Relaxed point defects in PtZn6O8 (Pnnm)

Each is one defect in a periodic cell, named by the atoms that it adds and removes. Nearby atoms may have rearranged, and its site needn't be the most stable one. Unless it was free, the lattice is the bulk crystal's, which may come from another functional.

O in place of one Pt atom (O97Pt11Zn72, charge -2), loosely relaxed in r2SCAN:
180
Lattice="9.5633 0 0 4.7816 0 -9.5147 0 22.7835 0" pbc="T T T"
O 10.488 1.794 -9.511
O 5.829 2.115 -9.511
O 10.372 4.895 -9.512
O 5.598 5.022 -9.506
Zn 9.169 6.439 -9.513
Zn 9.831 13.118 -9.514
O 13.554 20.859 -9.508
O 5.068 21.859 -9.504
Zn 6.768 1.614 -7.974
Zn 6.787 4.837 -7.957
O 11.187 19.503 -7.954
O 10.637 22.286 -7.987
O 8.334 0.438 -7.929
Zn 11.728 1.709 -7.936
O 8.028 3.352 -7.9
O 12.79 3.404 -7.934
Zn 11.548 4.899 -7.929
O 7.997 6.484 -7.922
O 12.761 6.511 -7.92
Zn 6.79 8.016 -7.935
Zn 11.555 8.046 -7.928
O 8.076 9.581 -7.93
O 12.855 9.586 -7.928
Pt 7.168 11.4 -7.926
Pt 11.945 11.4 -7.93
O 6.258 13.218 -7.927
O 11.033 13.22 -7.928
Zn 7.566 14.732 -7.926
Zn 12.319 14.758 -7.928
O 6.359 16.282 -7.937
O 11.127 16.316 -7.927
Zn 7.592 17.866 -7.928
Zn 12.331 17.924 -7.93
O 6.34 19.355 -7.908
Zn 7.388 21.079 -7.924
Zn 12.297 21.266 -7.917
O 13.018 0.35 -7.653
O 5.948 22.315 -7.698
Pt 9.537 0 -6.385
O 10.453 1.819 -6.377
Zn 4.396 3.312 -6.36
Zn 4.399 6.442 -6.351
Zn 5.167 16.329 -6.354
Zn 9.983 19.511 -6.382
O 8.64 20.951 -6.364
O 5.661 1.811 -6.297
Zn 9.169 3.31 -6.336
O 5.611 4.906 -6.347
O 10.392 4.912 -6.323
Zn 9.175 6.444 -6.343
O 5.617 8.031 -6.344
O 10.391 8.038 -6.337
Zn 4.509 9.657 -6.346
Zn 9.287 9.664 -6.343
O 5.989 10.985 -6.344
O 10.772 10.989 -6.342
O 3.556 11.811 -6.345
O 8.342 11.81 -6.342
Zn 5.047 13.116 -6.343
Zn 9.832 13.115 -6.339
O 3.94 14.755 -6.35
O 8.734 14.761 -6.339
Zn 9.958 16.337 -6.332
O 3.954 17.866 -6.35
O 8.77 17.896 -6.346
Zn 5.166 19.464 -6.332
O 3.882 20.93 -6.28
Pt 4.759 22.768 -6.265
O 10.755 22.366 -4.855
O 8.369 0.445 -4.834
Zn 11.669 1.692 -4.793
O 3.227 3.36 -4.775
Zn 6.789 4.885 -4.763
O 3.22 6.488 -4.76
Zn 6.791 8.022 -4.76
Zn 11.573 8.023 -4.759
O 3.295 9.579 -4.761
O 8.075 9.579 -4.757
Pt 7.165 11.396 -4.76
Pt 11.948 11.396 -4.756
O 6.257 13.217 -4.76
O 11.039 13.217 -4.755
Zn 2.771 14.747 -4.758
Zn 7.552 14.748 -4.756
O 6.355 16.303 -4.773
Zn 2.791 17.907 -4.754
Zn 7.573 17.904 -4.764
O 6.338 19.412 -4.751
O 11.118 19.414 -4.769
Zn 7.441 21.104 -4.772
O 3.599 0.44 -4.677
Zn 6.885 1.7 -4.731
O 8.011 3.368 -4.733
Zn 11.574 4.881 -4.741
O 8.004 6.489 -4.747
O 11.14 16.304 -4.749
Zn 2.656 21.104 -4.73
O 5.966 22.355 -4.667
Pt 9.548 22.773 -3.261
O 10.445 1.815 -3.228
Zn 4.384 3.307 -3.173
O 5.607 4.911 -3.182
O 10.401 4.907 -3.152
Zn 4.393 6.444 -3.169
Zn 9.188 6.441 -3.157
O 5.61 8.038 -3.178
O 10.4 8.034 -3.171
Zn 4.507 9.664 -3.174
Zn 9.291 9.658 -3.172
O 5.99 10.989 -3.172
O 10.771 10.986 -3.171
O 3.56 11.81 -3.175
O 8.337 11.811 -3.173
Zn 5.05 13.115 -3.173
Zn 9.828 13.117 -3.17
O 3.952 14.76 -3.178
O 8.723 14.757 -3.169
Zn 5.173 16.338 -3.187
Zn 9.952 16.329 -3.165
O 3.986 17.897 -3.174
O 8.735 17.864 -3.171
Zn 9.946 19.459 -3.187
O 8.674 20.932 -3.234
Pt 4.763 0.004 -3.119
O 5.678 1.822 -3.142
Zn 9.185 3.314 -3.145
Zn 5.2 19.512 -3.143
O 3.865 20.955 -3.144
O 8.257 0.346 -1.856
O 1.198 22.331 -1.838
O 3.567 0.468 -1.582
Zn 6.949 1.691 -1.578
O 3.245 3.354 -1.608
O 8.006 3.395 -1.575
Zn 6.768 4.893 -1.583
O 3.217 6.488 -1.586
O 7.98 6.507 -1.59
Zn 2.01 8.018 -1.583
Zn 6.774 8.044 -1.589
O 3.296 9.583 -1.588
O 8.073 9.585 -1.589
Pt 2.386 11.4 -1.59
Pt 7.164 11.4 -1.585
O 1.476 13.218 -1.588
O 6.252 13.221 -1.586
Zn 2.784 14.731 -1.587
Zn 7.536 14.761 -1.59
O 1.577 16.28 -1.583
O 6.343 16.318 -1.594
Zn 2.81 17.863 -1.588
Zn 7.546 17.926 -1.589
O 1.554 19.35 -1.61
O 6.406 19.511 -1.569
Zn 2.603 21.069 -1.593
Zn 7.527 21.266 -1.599
Zn 1.971 1.603 -1.54
Zn 2.01 4.841 -1.536
O 5.877 22.31 -1.524
Pt 4.709 0.011 -0.004
Zn 4.362 3.268 0
Zn 9.202 3.327 0.001
Zn 9.154 6.509 0.001
O 5.606 8.035 0
O 0.835 8.08 -0.001
Zn 4.504 9.663 -0.001
Zn 9.286 9.693 -0.001
O 1.211 11.006 0
O 5.987 10.987 0
O 3.556 11.818 -0.002
O 8.338 11.805 -0.001
Zn 0.269 13.104 0
O 8.709 14.729 -0.003
O 3.954 14.766 -0.001
Zn 0.388 16.272 -0.001
Zn 5.173 16.345 -0.001
O 8.727 17.811 -0.004
O 3.995 17.916 -0.002
Zn 0.464 19.305 0.001
Zn 5.191 19.56 -0.003
O 3.79 20.966 -0.004

O in place of one Pt atom (O97Pt11Zn72, charge -1, atomic moments summing to 0.9 μB), loosely relaxed in r2SCAN:
180
Lattice="9.5633 0 0 4.7816 0 -9.5147 0 22.7835 0" pbc="T T T"
O 10.48 1.804 -9.512
O 10.384 4.894 -9.513
O 5.612 4.998 -9.51
Zn 9.294 9.667 -9.513
Zn 14.074 9.691 -9.512
O 5.994 10.996 -9.511
O 10.774 10.982 -9.51
O 8.34 11.82 -9.512
O 13.117 11.8 -9.512
Zn 5.044 13.09 -9.513
Zn 9.827 13.118 -9.511
O 8.72 14.768 -9.51
O 13.557 20.869 -9.499
O 5.043 21.83 -9.496
Zn 6.787 1.664 -7.979
O 11.176 19.506 -7.957
O 10.647 22.312 -7.978
O 8.33 0.437 -7.93
Zn 11.699 1.748 -7.93
O 8.02 3.351 -7.909
O 12.794 3.395 -7.937
Zn 6.799 4.872 -7.947
Zn 11.566 4.922 -7.934
O 8.016 6.482 -7.924
O 12.782 6.508 -7.924
Zn 6.811 8.028 -7.937
Zn 11.574 8.058 -7.932
O 8.089 9.582 -7.928
O 12.866 9.586 -7.925
Pt 7.168 11.397 -7.927
Pt 11.945 11.397 -7.921
O 6.249 13.212 -7.925
O 11.026 13.215 -7.924
Zn 7.548 14.721 -7.92
Zn 12.307 14.745 -7.926
O 6.341 16.286 -7.935
O 11.114 16.317 -7.926
Zn 7.583 17.844 -7.928
Zn 12.315 17.909 -7.929
O 6.335 19.359 -7.913
Zn 7.4 21.043 -7.927
Zn 12.269 21.229 -7.898
O 12.992 0.355 -7.606
O 5.988 22.321 -7.637
Pt 9.531 0.001 -6.385
O 10.451 1.816 -6.363
Zn 4.399 3.334 -6.359
Zn 4.423 6.455 -6.353
Zn 5.144 16.313 -6.352
Zn 9.971 19.486 -6.384
O 8.642 20.958 -6.361
O 5.657 1.811 -6.31
Zn 9.174 3.324 -6.348
O 5.625 4.898 -6.343
O 10.403 4.9 -6.333
Zn 9.202 6.454 -6.346
O 5.639 8.028 -6.346
O 10.412 8.034 -6.339
Zn 4.519 9.657 -6.343
Zn 9.294 9.662 -6.34
O 5.994 10.98 -6.34
O 10.771 10.981 -6.338
O 3.557 11.81 -6.34
O 8.338 11.81 -6.339
Zn 5.04 13.11 -6.342
Zn 9.823 13.111 -6.338
O 3.922 14.753 -6.343
O 8.718 14.762 -6.333
Zn 9.944 16.325 -6.33
O 3.94 17.872 -6.349
O 8.758 17.899 -6.347
Zn 5.164 19.435 -6.331
O 3.892 20.934 -6.291
Pt 4.756 22.773 -6.274
O 8.363 0.437 -4.818
Zn 11.668 1.72 -4.773
O 3.234 3.354 -4.77
Zn 6.811 4.904 -4.763
Zn 11.59 4.897 -4.754
O 3.239 6.48 -4.765
O 8.025 6.484 -4.754
Zn 6.818 8.032 -4.762
Zn 11.598 8.031 -4.761
O 3.307 9.58 -4.759
O 8.089 9.581 -4.753
Pt 7.167 11.394 -4.752
Pt 11.947 11.393 -4.757
O 6.246 13.21 -4.758
O 11.028 13.21 -4.752
Zn 2.747 14.734 -4.753
Zn 7.527 14.737 -4.754
O 6.338 16.31 -4.773
Zn 2.775 17.899 -4.753
Zn 7.558 17.893 -4.767
O 11.114 19.431 -4.775
Zn 7.441 21.092 -4.769
O 10.742 22.376 -4.836
O 3.591 0.434 -4.689
Zn 6.887 1.73 -4.746
O 8.018 3.364 -4.745
O 11.124 16.311 -4.744
O 6.336 19.425 -4.749
Zn 2.655 21.099 -4.732
O 5.958 22.366 -4.688
Pt 9.545 -0.002 -3.246
O 5.68 1.821 -3.153
O 10.436 1.822 -3.211
Zn 4.39 3.322 -3.171
Zn 9.184 3.345 -3.154
O 5.62 4.9 -3.184
O 10.413 4.905 -3.164
Zn 4.416 6.452 -3.176
Zn 9.207 6.455 -3.163
O 5.629 8.032 -3.184
O 10.42 8.03 -3.174
Zn 4.514 9.662 -3.172
Zn 9.3 9.658 -3.169
O 5.99 10.982 -3.168
O 10.776 10.98 -3.165
O 3.557 11.81 -3.172
O 8.339 11.81 -3.17
Zn 5.042 13.111 -3.171
Zn 9.821 13.111 -3.167
O 3.934 14.76 -3.174
O 8.705 14.754 -3.169
Zn 5.151 16.328 -3.19
Zn 9.929 16.31 -3.164
O 3.971 17.905 -3.175
O 8.719 17.867 -3.172
Zn 9.94 19.426 -3.194
O 8.681 20.938 -3.218
O 3.87 20.962 -3.151
Pt 4.762 0.006 -3.121
Zn 5.189 19.486 -3.146
O 8.231 0.353 -1.898
O 1.247 22.351 -1.907
O 3.57 0.467 -1.582
Zn 6.928 1.74 -1.579
O 3.242 3.356 -1.604
O 8.012 3.396 -1.577
Zn 2.023 4.876 -1.554
Zn 6.779 4.918 -1.585
O 3.236 6.486 -1.593
O 7.997 6.504 -1.595
Zn 2.031 8.03 -1.587
Zn 6.791 8.057 -1.594
O 3.309 9.584 -1.586
O 8.084 9.585 -1.587
Pt 2.388 11.398 -1.582
Pt 7.163 11.397 -1.586
O 1.468 13.212 -1.586
O 6.245 13.216 -1.585
Zn 2.767 14.72 -1.582
Zn 7.522 14.751 -1.586
O 1.561 16.286 -1.583
O 6.327 16.321 -1.597
Zn 2.799 17.847 -1.589
Zn 7.528 17.912 -1.593
O 1.548 19.36 -1.611
O 6.397 19.517 -1.567
Zn 2.617 21.042 -1.595
Zn 7.503 21.232 -1.604
Zn 2.007 1.661 -1.535
O 5.889 22.34 -1.531
Pt 4.714 0.018 -0.002
O 0.988 2.022 0
Zn 4.369 3.303 0
Zn 9.217 3.338 -0.001
Zn 4.405 6.453 -0.003
Zn 9.173 6.511 -0.005
O 5.623 8.032 -0.004
O 0.851 8.068 -0.004
O 8.698 14.726 -0.001
Zn 0.369 16.259 -0.002
Zn 5.156 16.334 -0.001
O 8.708 17.814 -0.006
O 3.983 17.921 -0.004
Zn 0.461 19.262 -0.001
Zn 5.178 19.537 -0.004
O 3.797 20.976 -0.005

Zn in place of one O atom (O95Pt12Zn73, charge +2), loosely relaxed in r2SCAN:
180
Lattice="9.5633 0 0 4.7816 0 -9.5147 0 22.7835 0" pbc="T T T"
Zn 14.008 3.256 -9.51
O 10.438 4.914 -9.511
Zn 9.887 13.152 -9.514
Zn 5.062 13.489 -9.513
O 8.728 14.736 -9.512
O 13.387 14.897 -9.512
O 12.84 6.524 -7.97
O 8.121 9.584 -7.974
Pt 7.166 11.382 -8.025
O 6.246 13.212 -7.976
O 8.415 0.416 -7.929
O 13.198 0.435 -7.931
Zn 6.942 1.697 -7.927
Zn 11.709 1.705 -7.927
O 8.073 3.35 -7.924
O 12.842 3.371 -7.929
Zn 6.866 4.877 -7.903
Zn 11.611 4.883 -7.926
O 8.033 6.501 -7.932
Zn 6.836 8.049 -7.917
O 12.858 9.536 -7.877
Pt 12.009 11.388 -7.924
O 11.081 13.19 -7.92
Zn 7.555 14.775 -7.927
Zn 12.277 14.801 -7.877
O 6.311 16.292 -7.941
O 11.067 16.325 -7.916
Zn 7.516 17.897 -7.93
Zn 12.288 17.906 -7.923
O 6.303 19.436 -7.934
O 11.078 19.445 -7.931
Zn 7.443 21.073 -7.932
Zn 12.218 21.078 -7.93
O 5.964 22.367 -7.931
O 10.749 22.38 -7.93
Zn 11.484 7.943 -7.826
O 10.428 4.923 -6.35
O 5.643 8.042 -6.364
Zn 9.293 9.715 -6.359
O 6.01 10.995 -6.386
O 10.807 11.01 -6.37
O 8.339 11.799 -6.354
Zn 5.052 13.126 -6.35
Pt 4.797 0.005 -6.346
Pt 9.58 0.004 -6.344
O 5.734 1.817 -6.347
O 10.516 1.818 -6.34
Zn 4.447 3.318 -6.338
Zn 9.231 3.317 -6.335
O 5.651 4.911 -6.346
Zn 9.184 6.445 -6.318
Zn 4.445 6.46 -6.341
O 10.364 8.052 -6.284
Zn 4.545 9.679 -6.289
O 3.584 11.784 -6.315
Zn 9.836 13.134 -6.339
O 3.929 14.744 -6.34
O 8.708 14.74 -6.34
Zn 5.131 16.333 -6.346
Zn 9.897 16.341 -6.324
O 3.921 17.883 -6.349
O 8.692 17.891 -6.343
Zn 5.132 19.461 -6.348
Zn 9.911 19.462 -6.345
O 3.858 20.984 -6.347
O 8.641 20.985 -6.344
O 3.633 0.424 -4.759
O 8.414 0.424 -4.758
Zn 6.935 1.702 -4.761
Zn 11.715 1.702 -4.756
O 3.273 3.363 -4.757
O 8.055 3.364 -4.754
Zn 6.826 4.888 -4.75
Zn 11.605 4.883 -4.761
O 3.228 6.49 -4.792
Zn 6.823 8.048 -4.784
O 8.089 9.587 -4.782
Pt 7.172 11.402 -4.782
O 6.251 13.205 -4.765
Zn 2.752 14.764 -4.752
Zn 7.528 14.762 -4.757
O 6.313 16.3 -4.761
O 11.097 16.299 -4.754
Zn 2.735 17.895 -4.765
Zn 7.514 17.897 -4.756
O 6.301 19.436 -4.761
O 11.084 19.434 -4.761
Zn 2.658 21.07 -4.76
Zn 7.439 21.071 -4.76
O 5.965 22.372 -4.762
O 10.748 22.372 -4.759
O 8.017 6.492 -4.73
Zn 11.601 8.048 -4.744
O 3.305 9.588 -4.74
Pt 2.39 11.404 -4.731
O 11.036 13.211 -4.746
Pt 4.799 0.004 -3.174
Pt 9.579 0.004 -3.174
O 5.736 1.817 -3.175
O 10.515 1.816 -3.169
Zn 4.453 3.316 -3.178
Zn 9.226 3.315 -3.171
O 5.646 4.925 -3.162
O 10.426 4.911 -3.169
Zn 4.394 6.443 -3.209
Zn 9.225 6.461 -3.173
O 5.58 8.047 -3.246
O 10.425 8.043 -3.16
Zn 4.509 9.708 -3.166
Zn 9.323 9.677 -3.231
O 6.018 11.008 -3.152
O 3.552 11.804 -3.151
O 8.364 11.787 -3.203
Zn 5.055 13.136 -3.17
Zn 9.833 13.128 -3.164
O 3.931 14.741 -3.168
O 8.71 14.745 -3.172
Zn 5.122 16.343 -3.184
Zn 9.912 16.333 -3.173
O 3.912 17.889 -3.178
O 8.701 17.883 -3.171
Zn 5.13 19.462 -3.177
Zn 9.913 19.46 -3.176
O 3.859 20.985 -3.175
O 8.64 20.983 -3.173
O 10.788 10.995 -3.129
Zn 6.696 7.946 -1.703
O 3.633 0.417 -1.587
O 8.418 0.434 -1.586
Zn 2.161 1.698 -1.59
Zn 6.93 1.705 -1.588
O 3.291 3.352 -1.591
O 8.06 3.373 -1.577
Zn 2.08 4.879 -1.62
Zn 6.828 4.884 -1.583
O 3.253 6.5 -1.587
Zn 2.063 8.052 -1.614
O 8.071 9.535 -1.645
Pt 7.221 11.387 -1.597
O 6.301 13.191 -1.592
Zn 2.774 14.776 -1.581
Zn 7.499 14.803 -1.633
O 1.528 16.291 -1.578
O 6.291 16.326 -1.595
Zn 2.734 17.896 -1.592
Zn 7.51 17.908 -1.591
O 1.521 19.435 -1.59
O 6.297 19.445 -1.592
Zn 2.661 21.073 -1.589
Zn 7.437 21.078 -1.59
O 1.182 22.367 -1.588
O 5.968 22.38 -1.589
O 8.054 6.527 -1.546
O 3.342 9.59 -1.548
Pt 2.385 11.386 -1.496
O 1.463 13.215 -1.536
Pt 0.017 0.002 -0.001
Pt 4.799 0.003 -0.002
O 0.969 1.8 -0.001
O 5.735 1.817 -0.001
Zn 4.449 3.316 -0.001
O 0.933 4.822 -0.002
Zn 9.255 6.241 -0.003
Zn 4.43 6.444 0
O 5.691 8.017 -0.005
O 0.857 8.077 -0.009
Zn 8.628 8.725 -0.003
Zn 4.595 9.661 -0.002
Zn 0.522 10.715 -0.003
O 6.069 10.98 0.001
O 3.613 11.809 -0.002
O 8.506 11.804 -0.009
Zn 5.126 16.348 -0.001
Zn 0.346 16.438 -0.001
O 3.91 17.89 -0.004
O 8.679 17.941 0
Zn 0.353 19.493 -0.004
Zn 5.131 19.462 -0.004
O 3.86 20.984 -0.003
O 8.631 20.994 -0.002

Zn in place of one O atom (O95Pt12Zn73, charge +1, atomic moments summing to 0.9 μB), loosely relaxed in r2SCAN:
180
Lattice="9.5633 0 0 4.7816 0 -9.5147 0 22.7835 0" pbc="T T T"
Zn 5.358 10.815 -9.512
Zn 9.823 13.081 -9.513
O 12.813 6.523 -7.96
Pt 7.135 11.366 -7.952
O 8.409 0.409 -7.93
O 13.193 0.431 -7.932
Zn 6.936 1.696 -7.928
Zn 11.704 1.709 -7.93
O 8.062 3.342 -7.926
O 12.83 3.367 -7.931
Zn 6.849 4.878 -7.911
Zn 11.604 4.897 -7.928
O 8.037 6.47 -7.929
Zn 6.841 8.03 -7.913
Zn 11.476 7.996 -7.852
O 12.859 9.54 -7.893
O 8.089 9.564 -7.93
Pt 12.012 11.394 -7.949
O 6.225 13.216 -7.949
O 11.072 13.196 -7.938
Zn 7.538 14.748 -7.929
Zn 12.279 14.781 -7.885
O 6.315 16.3 -7.939
O 11.077 16.327 -7.922
Zn 7.523 17.884 -7.927
Zn 12.294 17.897 -7.927
O 6.308 19.434 -7.931
O 11.08 19.443 -7.928
Zn 7.443 21.066 -7.927
Zn 12.218 21.069 -7.927
O 5.963 22.365 -7.93
O 10.75 22.378 -7.929
O 5.647 8.034 -6.36
O 10.818 10.98 -6.423
O 3.619 11.792 -6.381
O 8.71 14.765 -6.354
Pt 4.793 0.005 -6.345
Pt 9.577 0.003 -6.342
O 5.725 1.817 -6.35
O 10.51 1.816 -6.343
Zn 4.438 3.325 -6.341
Zn 9.224 3.322 -6.339
O 5.637 4.909 -6.35
O 10.423 4.911 -6.348
Zn 4.436 6.478 -6.345
Zn 9.189 6.453 -6.317
O 10.362 8.049 -6.29
Zn 4.573 9.698 -6.321
Zn 9.278 9.738 -6.337
O 6.036 11.001 -6.285
Zn 5.071 13.129 -6.313
Zn 9.842 13.138 -6.343
O 3.936 14.757 -6.343
Zn 5.136 16.331 -6.345
Zn 9.906 16.34 -6.332
O 3.924 17.891 -6.349
O 8.697 17.899 -6.339
Zn 5.135 19.457 -6.345
Zn 9.914 19.459 -6.342
O 3.859 20.983 -6.345
O 8.641 20.983 -6.339
O 8.43 11.798 -6.209
O 3.628 0.426 -4.758
O 8.409 0.425 -4.758
Zn 6.927 1.711 -4.764
Zn 11.708 1.711 -4.757
O 3.266 3.362 -4.756
O 8.047 3.362 -4.758
Zn 6.821 4.898 -4.759
Zn 11.601 4.897 -4.759
O 3.227 6.486 -4.786
Zn 6.823 8.064 -4.771
Zn 11.601 8.063 -4.751
O 3.315 9.577 -4.791
Pt 2.422 11.402 -4.804
O 11.077 13.222 -4.781
Zn 2.769 14.767 -4.752
Zn 7.544 14.764 -4.764
O 6.319 16.31 -4.761
O 11.102 16.309 -4.756
Zn 2.738 17.892 -4.763
Zn 7.519 17.892 -4.754
O 6.306 19.44 -4.759
O 11.088 19.44 -4.759
Zn 2.658 21.073 -4.759
Zn 7.439 21.073 -4.756
O 5.965 22.377 -4.762
O 10.748 22.378 -4.757
O 8.011 6.486 -4.734
O 8.097 9.578 -4.726
Pt 7.203 11.403 -4.715
O 6.286 13.219 -4.734
O 3.64 11.798 -3.295
Pt 4.795 0.004 -3.174
Pt 9.575 0.005 -3.172
O 5.729 1.815 -3.178
O 10.507 1.818 -3.17
Zn 4.445 3.321 -3.176
Zn 9.219 3.326 -3.174
O 5.641 4.912 -3.17
O 10.418 4.91 -3.167
Zn 4.402 6.451 -3.206
Zn 9.217 6.479 -3.174
O 5.58 8.045 -3.233
O 10.429 8.035 -3.16
Zn 4.497 9.732 -3.181
Zn 9.355 9.7 -3.197
O 10.818 11.002 -3.23
Zn 5.057 13.136 -3.168
Zn 9.858 13.13 -3.207
O 3.93 14.766 -3.159
O 8.718 14.755 -3.176
Zn 5.126 16.341 -3.182
Zn 9.917 16.33 -3.173
O 3.916 17.899 -3.177
O 8.705 17.89 -3.169
Zn 5.133 19.459 -3.175
Zn 9.917 19.457 -3.173
O 3.86 20.983 -3.176
O 8.641 20.982 -3.171
O 6.032 10.978 -3.102
O 8.4 11.795 -3.141
Zn 6.69 7.995 -1.669
O 3.627 0.409 -1.586
O 8.412 0.43 -1.585
Zn 2.155 1.696 -1.593
Zn 6.923 1.708 -1.591
O 3.281 3.342 -1.589
O 8.049 3.367 -1.584
Zn 2.067 4.878 -1.61
Zn 6.822 4.897 -1.59
O 3.257 6.467 -1.588
O 8.03 6.524 -1.559
Zn 2.065 8.026 -1.613
O 8.071 9.54 -1.63
O 3.309 9.565 -1.588
Pt 2.35 11.367 -1.561
Pt 7.226 11.396 -1.573
O 1.442 13.216 -1.565
O 6.289 13.197 -1.576
Zn 2.754 14.747 -1.585
Zn 7.499 14.781 -1.634
O 1.532 16.3 -1.579
O 6.297 16.327 -1.594
Zn 2.741 17.884 -1.588
Zn 7.513 17.897 -1.589
O 1.527 19.433 -1.588
O 6.298 19.442 -1.588
Zn 2.662 21.065 -1.587
Zn 7.436 21.068 -1.588
O 1.182 22.365 -1.589
O 5.968 22.377 -1.59
Pt 0.014 -0.002 -0.001
Pt 4.797 -0.001 -0.001
O 0.962 1.794 -0.003
O 5.728 1.812 -0.004
Zn 4.444 3.322 0
Zn 9.214 3.252 0.001
O 0.907 4.808 -0.001
O 5.65 4.906 -0.001
Zn 9.222 6.241 -0.002
Zn 4.432 6.458 0
O 0.873 7.958 -0.005
O 5.642 8.049 -0.002
Zn 8.733 8.792 -0.006
Zn 4.515 9.712 0
O 6.036 10.99 -0.001
O 3.534 11.766 -0.001
O 8.506 11.847 -0.008
Zn 0.291 13.49 0
O 3.933 14.725 -0.001
O 8.612 14.91 -0.002
Zn 5.125 16.315 0
Zn 0.352 16.43 -0.001
O 3.918 17.882 -0.001
O 8.686 17.945 -0.001
Zn 5.132 19.448 0
Zn 0.36 19.487 -0.002
O 3.861 20.977 0
O 8.63 20.988 0

Zn in place of one Pt atom (O96Pt11Zn73, charge -2), loosely relaxed in r2SCAN:
180
Lattice="9.5633 0 0 4.7816 0 -9.5147 0 22.7835 0" pbc="T T T"
O 10.528 1.802 -9.513
Zn 14.008 3.319 -9.512
O 5.641 4.962 -9.513
O 6 10.987 -9.514
O 10.781 10.979 -9.514
Zn 6.853 1.64 -7.967
Zn 12.279 21.139 -7.967
O 13.162 0.408 -7.874
O 8.418 0.461 -7.937
Zn 11.742 1.678 -7.919
O 8.046 3.349 -7.92
O 12.821 3.39 -7.927
Zn 6.827 4.864 -7.94
Zn 11.591 4.891 -7.932
O 8.028 6.486 -7.924
O 12.801 6.498 -7.926
Zn 6.818 8.026 -7.93
Zn 11.592 8.039 -7.929
O 8.095 9.577 -7.929
O 12.875 9.58 -7.928
Pt 7.174 11.39 -7.928
Pt 11.954 11.391 -7.928
O 6.253 13.204 -7.927
O 11.033 13.207 -7.928
Zn 7.536 14.745 -7.927
Zn 12.31 14.757 -7.93
O 6.328 16.286 -7.928
O 11.101 16.298 -7.926
Zn 7.539 17.893 -7.932
Zn 12.305 17.919 -7.942
O 6.308 19.394 -7.935
O 11.084 19.432 -7.921
Zn 7.389 21.105 -7.921
O 10.712 22.315 -7.94
O 5.969 22.375 -7.874
Pt 9.566 0.001 -6.361
O 10.499 1.814 -6.352
Zn 4.431 3.308 -6.353
Zn 5.134 16.338 -6.35
Zn 5.137 19.476 -6.359
O 8.631 20.969 -6.352
Pt 4.784 0.002 -6.335
O 5.708 1.819 -6.325
Zn 9.205 3.301 -6.345
O 5.644 4.907 -6.343
O 10.417 4.904 -6.337
Zn 4.432 6.446 -6.348
Zn 9.21 6.449 -6.341
O 5.642 8.033 -6.343
O 10.42 8.035 -6.341
Zn 4.521 9.66 -6.344
Zn 9.301 9.662 -6.344
O 6 10.979 -6.342
O 10.78 10.981 -6.341
O 3.564 11.806 -6.344
O 8.347 11.804 -6.343
Zn 5.043 13.125 -6.343
Zn 9.826 13.122 -6.341
O 8.708 14.749 -6.34
O 3.922 14.752 -6.343
Zn 9.919 16.335 -6.344
O 3.922 17.878 -6.346
O 8.712 17.879 -6.338
Zn 9.925 19.482 -6.348
O 3.86 20.966 -6.324
O 8.395 0.43 -4.786
Zn 6.911 1.687 -4.756
Zn 11.691 1.688 -4.758
O 3.259 3.36 -4.763
Zn 6.824 4.884 -4.758
Zn 11.605 4.884 -4.755
O 3.247 6.488 -4.76
O 8.029 6.488 -4.753
Zn 6.819 8.03 -4.758
Zn 11.601 8.03 -4.758
O 3.313 9.578 -4.759
O 8.095 9.578 -4.757
Pt 2.391 11.391 -4.758
Pt 7.173 11.392 -4.757
O 6.251 13.206 -4.758
O 11.033 13.206 -4.755
Zn 2.746 14.755 -4.757
Zn 7.527 14.755 -4.757
O 6.317 16.297 -4.763
O 11.099 16.297 -4.755
Zn 2.741 17.901 -4.76
Zn 7.522 17.9 -4.758
O 6.305 19.424 -4.767
O 11.087 19.425 -4.753
Zn 2.653 21.097 -4.758
Zn 7.436 21.095 -4.76
O 10.733 22.354 -4.783
O 3.61 0.432 -4.733
O 8.041 3.359 -4.75
O 5.953 22.353 -4.731
Pt 4.779 0.004 -3.161
Pt 9.56 0.001 -3.174
O 5.716 1.815 -3.164
O 10.485 1.818 -3.191
Zn 4.422 3.302 -3.168
Zn 9.208 3.308 -3.157
O 5.635 4.905 -3.177
O 10.423 4.906 -3.17
Zn 4.427 6.449 -3.171
Zn 9.213 6.447 -3.165
O 5.638 8.035 -3.175
O 10.424 8.033 -3.172
Zn 4.519 9.663 -3.173
Zn 9.303 9.66 -3.172
O 5.999 10.981 -3.171
O 10.782 10.979 -3.17
O 3.565 11.804 -3.173
O 8.346 11.807 -3.172
Zn 5.045 13.122 -3.171
Zn 9.824 13.125 -3.17
O 3.926 14.75 -3.175
O 8.704 14.752 -3.172
Zn 5.137 16.336 -3.174
Zn 9.914 16.338 -3.168
O 3.929 17.88 -3.179
O 8.703 17.878 -3.173
Zn 5.141 19.483 -3.171
Zn 9.916 19.476 -3.163
O 3.848 20.971 -3.164
O 8.639 20.966 -3.191
O 8.375 0.409 -1.641
O 3.635 0.467 -1.576
Zn 6.956 1.679 -1.594
O 3.263 3.352 -1.594
O 8.038 3.39 -1.581
Zn 2.041 4.865 -1.574
Zn 6.809 4.892 -1.584
O 3.245 6.486 -1.589
O 8.019 6.499 -1.587
Zn 2.036 8.027 -1.585
Zn 6.811 8.04 -1.588
O 3.314 9.577 -1.587
O 8.094 9.58 -1.588
Pt 2.393 11.39 -1.586
Pt 7.172 11.392 -1.586
O 1.472 13.205 -1.587
O 6.251 13.208 -1.585
Zn 2.755 14.746 -1.586
Zn 7.529 14.759 -1.585
O 1.546 16.286 -1.59
O 6.319 16.298 -1.592
Zn 2.756 17.893 -1.583
Zn 7.52 17.921 -1.577
O 1.525 19.394 -1.589
O 6.3 19.436 -1.597
Zn 2.606 21.104 -1.596
O 5.926 22.323 -1.58
O 1.186 22.373 -1.639
Zn 2.069 1.645 -1.549
Zn 7.492 21.145 -1.55
Zn 0.001 0 -0.001
Pt 4.783 0.001 0
O 0.965 1.933 0
Zn 4.419 3.273 -0.001
O 5.624 4.897 0
Zn 4.422 6.444 0
Zn 9.202 6.476 0.001
O 5.636 8.031 -0.001
O 0.86 8.054 0
Zn 4.518 9.661 -0.001
Zn 9.299 9.673 0
O 3.565 11.807 -0.001
O 8.345 11.799 -0.001
Zn 0.265 13.112 0
Zn 5.045 13.123 0.001
O 8.704 14.731 0
O 3.929 14.753 0.001
Zn 0.364 16.309 -0.001
Zn 5.144 16.34 -0.001
O 8.705 17.821 -0.004
O 3.942 17.888 -0.001
Zn 0.338 19.463 -0.004
Zn 5.147 19.511 0
O 8.599 20.85 -0.003
O 3.819 20.982 -0.002
